Relaxed structures: Re(0001) on Nb2C(0001) (anti-CdI2 structure)

The metal film is strained to fit the substrate, and the learned potential PET-MAD placed it. DFT then relaxed the substrate's upper half and the film's two nearest planes, with the rest of the film rigid.

The substrate's slab alone (14 C and 28 Nb atoms), relaxed in r2SCAN+rVV10:
42
Lattice="-6.2538 -5.416 0 1.5635 -8.124 0 0 0 27.5561" pbc="T T F"
Nb -4.69 -9.929 5.5
Nb -1.563 -9.929 5.5
Nb -3.127 -7.221 5.5
Nb 0 -7.221 5.5
Nb -4.69 -4.513 5.5
Nb -1.563 -4.513 5.5
Nb 0 -1.805 5.5
C -3.127 -10.832 6.696
C -4.69 -8.124 6.696
C -1.563 -8.124 6.696
C -3.127 -5.416 6.696
C 0 -5.416 6.696
C -1.563 -2.708 6.696
C 0 0 6.696
Nb -4.69 -11.735 7.938
Nb -3.127 -9.027 7.938
Nb 0 -9.027 7.938
Nb -4.69 -6.319 7.938
Nb -1.563 -6.319 7.938
Nb -3.127 -3.611 7.938
Nb 0 -3.611 7.938
Nb -4.687 -9.93 10.457
Nb -1.56 -9.93 10.457
Nb -3.123 -7.222 10.457
Nb 0.004 -7.222 10.457
Nb -4.687 -4.514 10.457
Nb -1.56 -4.514 10.457
Nb 0.004 -1.806 10.457
C -3.123 -10.832 11.697
C -4.687 -8.123 11.697
C -1.56 -8.123 11.697
C -6.25 -5.415 11.697
C -3.123 -5.415 11.697
C 0.004 -5.415 11.697
C -1.56 -2.707 11.697
Nb -4.687 -11.733 12.894
Nb -3.123 -9.025 12.894
Nb 0.004 -9.025 12.894
Nb -4.687 -6.317 12.894
Nb -1.56 -6.317 12.894
Nb -3.123 -3.609 12.894
Nb 0.004 -3.609 12.894

The strained film alone (36 Re atoms), relaxed in r2SCAN+rVV10:
36
Lattice="-6.2538 -5.416 0 1.5635 -8.124 0 0 0 27.5561" pbc="T T F"
Re -4.67 -10.484 15.158
Re -2.585 -8.678 15.158
Re -5.191 -7.776 15.158
Re -0.501 -6.873 15.158
Re -3.106 -5.971 15.158
Re -5.712 -5.068 15.158
Re -1.022 -4.165 15.158
Re -3.627 -3.262 15.158
Re -1.543 -1.457 15.158
Re -3.629 -11.689 17.244
Re -1.544 -9.883 17.244
Re -4.15 -8.981 17.244
Re 0.54 -8.078 17.244
Re -2.065 -7.175 17.244
Re -4.671 -6.273 17.244
Re 0.019 -5.37 17.244
Re -2.587 -4.467 17.244
Re -0.502 -2.662 17.244
Re -4.673 -10.491 19.532
Re -2.589 -8.685 19.532
Re -5.194 -7.783 19.532
Re -0.504 -6.88 19.532
Re -3.11 -5.977 19.532
Re -5.715 -5.075 19.532
Re -1.025 -4.172 19.532
Re -3.631 -3.269 19.532
Re -1.546 -1.464 19.532
Re -3.631 -11.694 21.757
Re -1.546 -9.889 21.757
Re -4.152 -8.986 21.757
Re 0.538 -8.084 21.757
Re -2.067 -7.181 21.757
Re -4.673 -6.278 21.757
Re 0.017 -5.375 21.757
Re -2.589 -4.473 21.757
Re -0.504 -2.667 21.757
